Relaxed structures: In0.5Ga0.5Sb/Al0.9375Ga0.0625Sb on In0.25Al0.75Sb(001)

Each layer is strained to the substrate's lattice, and an alloy is one quasirandom cell.

A superlattice of the two layers (Al23Ga13In12Sb48), relaxed in r2SCAN:
96
Lattice="8.8459 0 0 0 8.8459 0 0 0 37.3439" pbc="T T T"
Ga 4.44 4.44 0.743
Ga 8.825 4.444 0.743
Ga 4.445 8.828 0.752
In 8.829 8.836 0.809
Sb 2.211 4.428 2.199
Sb 2.333 0.003 2.326
Sb 6.63 4.495 2.275
Sb 6.517 8.766 2.4
Ga 6.59 6.59 3.913
In 6.594 2.249 3.968
In 2.261 2.259 3.963
In 2.25 6.594 3.963
Sb 8.729 6.631 5.468
Sb 0.006 2.206 5.601
Sb 4.536 6.528 5.593
Sb 4.426 2.319 5.728
In 8.809 4.463 7.235
In 4.461 8.806 7.244
In 8.8 8.797 7.24
Ga 4.467 4.467 7.255
Sb 2.312 4.53 8.783
Sb 6.539 4.427 8.897
Sb 2.208 8.738 8.894
Sb 6.63 0.003 9.008
In 2.247 2.247 10.427
Ga 6.596 2.25 10.446
Ga 2.249 6.596 10.431
Ga 6.602 6.602 10.437
Sb 0.001 6.529 11.871
Sb 8.746 2.322 11.975
Sb 4.428 6.629 11.986
Sb 4.522 2.212 12.09
Ga 4.454 4.455 13.54
Ga 8.807 4.463 13.523
Ga 4.463 8.808 13.538
In 8.811 8.813 13.498
Sb 2.297 0 15.04
Sb 2.204 4.428 14.966
Sb 6.633 4.53 15.088
Sb 6.555 8.736 15.162
In 2.229 2.236 16.703
In 6.618 2.23 16.704
In 2.223 6.614 16.707
Ga 6.613 6.612 16.741
Sb 8.76 6.631 18.317
Sb 0 2.211 18.394
Sb 4.423 2.228 18.43
Sb 4.5 6.613 18.352
Al 4.437 4.439 19.907
Al 8.829 4.439 19.863
Al 4.437 8.826 19.869
Al 8.829 8.827 19.86
Sb 2.2 4.441 21.385
Sb 6.644 4.424 21.418
Sb 2.208 8.824 21.371
Sb 6.636 8.842 21.403
Al 2.207 2.207 22.884
Al 6.637 2.207 22.92
Al 2.207 6.636 22.918
Al 6.638 6.636 22.925
Sb 0.006 2.209 24.427
Sb 4.416 2.21 24.421
Sb 0.001 6.636 24.438
Sb 4.421 6.634 24.431
Al 0.001 0 25.948
Al 4.421 -0.001 25.945
Al 0.001 4.422 25.948
Al 4.421 4.422 25.946
Sb 2.21 0 27.46
Sb 2.211 4.422 27.464
Sb 6.634 4.428 27.466
Sb 6.635 8.841 27.462
Al 2.209 2.208 28.977
Al 6.637 2.209 28.979
Al 2.21 6.637 28.975
Ga 6.637 6.638 28.978
Sb 0.001 2.21 30.497
Sb 4.422 2.202 30.485
Sb 4.428 6.643 30.485
Sb 8.842 6.636 30.496
Al 0.001 0.002 32.018
Al 4.423 0.002 32.017
Al 0.001 4.422 32.013
Al 4.423 4.421 31.98
Sb 2.212 0.008 33.545
Sb 6.635 0.003 33.535
Sb 2.23 4.417 33.514
Sb 6.617 4.421 33.504
Al 6.622 2.226 35.038
Al 2.226 6.622 35.034
Al 6.622 6.622 35.029
Al 2.228 2.227 35.07
Sb 8.83 2.29 36.537
Sb 8.844 6.566 36.505
Sb 4.445 2.21 36.6
Sb 4.427 6.636 36.565
